Relaxed point defects in Ba2Ga3Ge (Fmmm)

Each is one defect in a periodic cell, named by the atoms that it adds and removes. Nearby atoms may have rearranged, and its site needn't be the most stable one. Unless it was free, the lattice is the bulk crystal's, which may come from another functional.

One Ba vacancy (Ba15Ga24Ge8), relaxed in r2SCAN:
47
Lattice="0 10.258 0 8.7535 -5.129 -7.5682 -17.5071 -20.5159 0" pbc="T T T"
Ga -6.591 -20.44 -6.314
Ga -6.58 -15.422 -6.316
Ga -2.219 -15.384 -6.311
Ga -2.175 -10.25 -6.313
Ga 2.175 -10.25 -6.313
Ga 2.219 -5.126 -6.311
Ga 6.591 0.076 -6.314
Ga 6.58 5.094 -6.316
Ga -8.754 -20.452 -5.074
Ga -4.393 -15.399 -5.07
Ga 0 -10.263 -5.06
Ga 4.393 -5.141 -5.07
Ge -8.754 -15.475 -5.028
Ge -4.382 -10.255 -5.036
Ge 0 -5.132 -5.028
Ge 4.382 0.003 -5.036
Ba -10.897 -12.822 -3.863
Ba -6.61 -12.822 -3.863
Ba -10.962 -17.949 -3.752
Ba -6.545 -7.691 -3.752
Ba -2.209 -2.562 -3.817
Ba 2.209 -2.562 -3.817
Ba -2.144 -7.693 -3.705
Ba 2.144 2.565 -3.705
Ge -13.136 -15.384 -2.533
Ga -13.146 -10.27 -2.498
Ge -8.754 -10.261 -2.54
Ga -8.754 -5.134 -2.509
Ge -4.371 -5.126 -2.533
Ga 0 -5.065 -2.494
Ge 0 -0.088 -2.54
Ga -4.361 -0.012 -2.498
Ga -15.344 -15.311 -1.254
Ga -15.333 -10.293 -1.252
Ga -10.973 -10.255 -1.258
Ga -10.929 -5.121 -1.255
Ga -6.578 -5.121 -1.255
Ga -2.163 -5.053 -1.254
Ga -6.534 0.003 -1.258
Ga -2.174 -0.035 -1.252
Ba -13.112 -12.881 0
Ba -8.754 -7.771 0
Ba -13.249 -7.613 0
Ba -4.395 -2.623 0
Ba -8.754 -2.486 0
Ba -4.259 2.645 0
Ba 0 7.75 0

One Ga vacancy (Ba16Ga23Ge8), relaxed in r2SCAN:
47
Lattice="0 10.258 0 8.7535 -5.129 -7.5682 -17.5071 -20.5159 0" pbc="T T T"
Ba -8.755 -23.17 -7.56
Ba -8.755 -17.862 -7.56
Ga -2.167 -15.387 -6.356
Ga -6.58 -20.516 -6.309
Ga -6.513 -15.387 -6.316
Ga -2.192 -10.258 -6.291
Ga 2.205 -5.129 -6.334
Ga 6.502 -5.129 -6.341
Ga 6.604 0 -6.334
Ga 2.14 0 -6.23
Ga -8.73 -20.516 -5.069
Ge -8.774 -15.387 -5.054
Ga -4.313 -15.387 -5.086
Ga 4.366 -5.129 -5.088
Ge -4.397 -10.258 -5.031
Ge 0.009 -5.129 -5.049
Ga -0.014 0 -5.014
Ge 4.383 0 -5.023
Ba -10.956 -17.966 -3.818
Ba -10.956 -12.808 -3.818
Ba -2.17 -7.696 -3.792
Ba -2.17 -2.562 -3.792
Ba 2.194 -2.576 -3.78
Ba 2.194 2.576 -3.78
Ba -6.559 -12.915 -3.738
Ba -6.559 -7.601 -3.738
Ge -13.144 -15.387 -2.554
Ge -4.313 -5.129 -2.586
Ga -8.818 -15.387 -2.529
Ga -13.104 -10.258 -2.486
Ge -8.729 -10.258 -2.548
Ga -4.398 0 -2.506
Ge -0.016 0 -2.493
Ga 0.043 5.129 -2.51
Ga -15.328 -15.387 -1.252
Ga -10.949 -15.387 -1.277
Ga -15.283 -10.258 -1.26
Ga -10.916 -10.258 -1.273
Ga -2.132 -5.129 -1.304
Ga -6.549 0 -1.262
Ga -2.246 0 -1.253
Ba -4.453 -2.767 -0.06
Ba -4.453 2.767 -0.06
Ba -13.112 -12.913 -0.011
Ba -8.727 -7.694 -0.015
Ba -13.112 -7.603 -0.011
Ba -8.727 -2.564 -0.015

One Ge vacancy (Ba16Ga24Ge7), relaxed in r2SCAN:
47
Lattice="0 10.258 0 8.7535 -5.129 -7.5682 -17.5071 -20.5159 0" pbc="T T T"
Ba 0 -12.929 -7.565
Ba 0 -7.587 -7.565
Ba -8.754 -23.241 -7.536
Ba -8.754 -17.791 -7.536
Ga -6.614 -20.516 -6.303
Ga -6.471 -15.387 -6.34
Ga -2.205 -15.387 -6.324
Ga -2.169 -10.258 -6.3
Ga 2.169 -10.258 -6.3
Ga 2.205 -5.129 -6.324
Ga 6.471 -5.129 -6.34
Ga 6.614 0 -6.303
Ga -8.754 -20.516 -5.054
Ga -4.347 -15.387 -5.065
Ga 0 -10.258 -5.081
Ga 4.347 -5.129 -5.065
Ge -4.395 -10.258 -5.044
Ge 0 -5.129 -5.034
Ge 4.395 0 -5.044
Ba -10.943 -17.912 -3.782
Ba -10.943 -12.861 -3.782
Ba -6.564 -12.861 -3.782
Ba -6.564 -7.654 -3.782
Ba -2.187 -7.69 -3.783
Ba -2.187 -2.568 -3.783
Ba 2.187 -2.568 -3.783
Ba 2.187 2.568 -3.783
Ge -13.156 -15.387 -2.526
Ga -13.113 -10.258 -2.517
Ge -8.754 -10.258 -2.531
Ga -4.394 -10.258 -2.517
Ga -8.754 -5.129 -2.453
Ge -4.351 -5.129 -2.526
Ge 0 0 -2.55
Ga 0 5.129 -2.502
Ga -15.277 -10.258 -1.284
Ga -10.971 -10.258 -1.26
Ga -6.536 0 -1.26
Ga -2.231 0 -1.284
Ga -15.374 -15.387 -1.244
Ga -10.929 -5.129 -1.248
Ga -6.578 -5.129 -1.248
Ga -2.133 5.129 -1.244
Ba -13.139 -12.932 -0.004
Ba -13.139 -7.584 -0.004
Ba -4.368 -2.674 -0.004
Ba -4.368 2.674 -0.004
